Relaxed crystal structures

AlSCl7 (R3m), relaxed in r2SCAN+D4:
{"group": "R3m", "cell": {"a": 7.399, "c": 17.27}, "sites": [["S", "3a", 0, 0, 0], ["Al", "3a", 0, 0, 0.592], ["Cl", "3a", 0, 0, 0.7144], ["Cl", "9b", 0.1567, -0.1567, 0.5466], ["Cl", "9b", 0.1387, -0.1387, 0.0534]]}

AlPCl8 (F-43m), relaxed in r2SCAN+D4:
{"group": "F-43m", "cell": {"a": 10.488}, "sites": [["P", "4a", 0, 0, 0], ["Al", "4b", 0.5, 0.5, 0.5], ["Cl", "16e", 0.1067, 0.1067, 0.1067], ["Cl", "16e", 0.6181, 0.6181, 0.6181]]}

AlPBr4Cl4 (F-43m), relaxed in r2SCAN+D4:
{"group": "F-43m", "cell": {"a": 10.955}, "sites": [["P", "4a", 0, 0, 0], ["Al", "4b", 0.5, 0.5, 0.5], ["Cl", "16e", 0.1022, 0.1022, 0.1022], ["Br", "16e", 0.6217, 0.6217, 0.6217]]}

AlSeCl7 (R3m), relaxed in r2SCAN+D4:
{"group": "R3m", "cell": {"a": 7.316, "c": 17.828}, "sites": [["Se", "3a", 0, 0, 0], ["Al", "3a", 0, 0, 0.6046], ["Cl", "3a", 0, 0, 0.7225], ["Cl", "9b", 0.1579, -0.1579, 0.5581], ["Cl", "9b", 0.1478, -0.1478, 0.0599]]}

AlAsCl8 (F-43m), relaxed in r2SCAN+D4:
{"group": "F-43m", "cell": {"a": 10.523}, "sites": [["As", "4a", 0, 0, 0], ["Al", "4b", 0.5, 0.5, 0.5], ["Cl", "16e", 0.1133, 0.1133, 0.1133], ["Cl", "16e", 0.6178, 0.6178, 0.6178]]}

AlCl3O3 (P63/m), relaxed in r2SCAN+D4:
{"group": "P6_3/m", "cell": {"a": 7.791, "c": 5.213}, "sites": [["Al", "2b", 0, 0, 0], ["O", "6h", 0.2032, 0.1064, 0.25], ["Cl", "6h", 0.3914, 0.0562, 0.25]]}

AlPBr4Cl4 (P-43m), relaxed in r2SCAN+D4:
{"group": "P-43m", "cell": {"a": 7.062}, "sites": [["P", "1a", 0, 0, 0], ["Al", "1b", 0.5, 0.5, 0.5], ["Cl", "4e", 0.1594, 0.1594, 0.1594], ["Br", "4e", 0.6878, 0.6878, 0.6878]]}

AlPBr4Cl4 (P-4m2), relaxed in r2SCAN+D4:
{"group": "P-4m2", "cell": {"a": 7.536, "c": 5.275}, "sites": [["Al", "1a", 0, 0, 0], ["P", "1c", 0.5, 0.5, 0.5], ["Br", "4j", 0.2617, 0, 0.2278], ["Cl", "4k", 0.29, 0.5, 0.2845]]}

AlPBr5Cl3 (R3), relaxed in r2SCAN+D4:
{"group": "R3", "cell": {"a": 9.339, "c": 13.577}, "sites": [["P", "3a", 0, 0, 0], ["Br", "3a", 0, 0, 0.1565], ["Al", "3a", 0, 0, 0.4483], ["Br", "3a", 0, 0, 0.6171], ["Cl", "9b", 0.2161, 0.0473, -0.0489], ["Br", "9b", 0.1992, 0.2535, 0.3883]]}

AlPBr4Cl4 (P-4m2), relaxed in r2SCAN:
{"group": "P-4m2", "cell": {"a": 7.616, "c": 5.458}, "sites": [["Al", "1a", 0, 0, 0], ["P", "1c", 0.5, 0.5, 0.5], ["Br", "4j", 0.2579, 0, 0.2237], ["Cl", "4k", 0.2922, 0.5, 0.2917]]}
